Orthorhombic Nb3V5Pd from first principles

Nb3V5Pd was derived from Nb8Pd (I4/mmm; itself a constructed crystal) by replacing 62.5% of the Nb by V in an ordered pattern.

r2SCAN: meta-GGA DFT (VASP), gave the structure
PBEsol: plane-wave DFT (VASP), relaxed for itself
MACE-MPA-0: machine-learned potential, relaxed for itself
BEEF-vdW: plane-wave DFT (VASP), relaxed for itself

Computing times, on virtual CPUs of a shared Intel Xeon server
Method | k-points | One run
r2SCAN (VASP) | 10×10×10 | not given
r2SCAN (GPAW) | 10×10×10 | 24 min on 8 CPUs
PBEsol (VASP) | 10×10×10 | not given
BEEF-vdW (VASP) | 10×10×10 | not given
rSCAN (VASP) | 10×10×10 | not given
MACE-MPA-0 | n/a | under 1 s on 1 CPU
One run is the wall time to compute the 9-atom cell from scratch, at fixed geometry with those k-points, plus any analysis of its bands, orbitals and charges, which differs between methods.

BEEF-vdW is a GGA with nonlocal correlation for dispersion forces, fitted with surface chemistry in mind. The density of states is a broadened average over interpolated bands, and can be 20% or more from the value at the Fermi level itself.

The crystal is orthorhombic (Imm2). Its primitive cell in POSCAR format:
Nb3V5Pd
1.0
0 0 -3.1738
4.6616 -4.5909 -1.5869
-4.6616 -4.5909 1.5869
Nb V Pd
3 5 1
Direct
0.6693 0.9978 0.3363
0.6693 0.6637 0.0022
0.6696 0.3304 0.6696
0.3352 0.9863 0.6567
0.3352 0.3433 0.0137
0.3451 0.6549 0.3451
0.9931 0.6739 0.6602
0.9931 0.3398 0.3261
0.99 0.01 0.99

At 0 K, MACE-MPA-0 finds no imaginary vibration in a supercell of 18 atoms. Its r2SCAN energy of mixing from Nb8Pd and V8Pd in the I4/mmm structure is +54 meV/atom.

Property | Method and value
Formation energy (eV/atom) | r2SCAN gives −0.049, PBEsol gives −0.045, MACE-MPA-0 gives −0.038, BEEF-vdW gives −0.032
Volume per atom (Å³) | r2SCAN gives 15.09, PBEsol gives 14.71, MACE-MPA-0 gives 15.21, BEEF-vdW gives 15.34
Bulk modulus (GPa) | MACE-MPA-0 gives 176
Density of states within 0.4 eV of E_F (states/eV per atom) | r2SCAN gives 1.05, PBEsol gives 1.09, BEEF-vdW gives 1.17

It has no band gap in r2SCAN, and the states at the Fermi level are mainly V d and Nb d.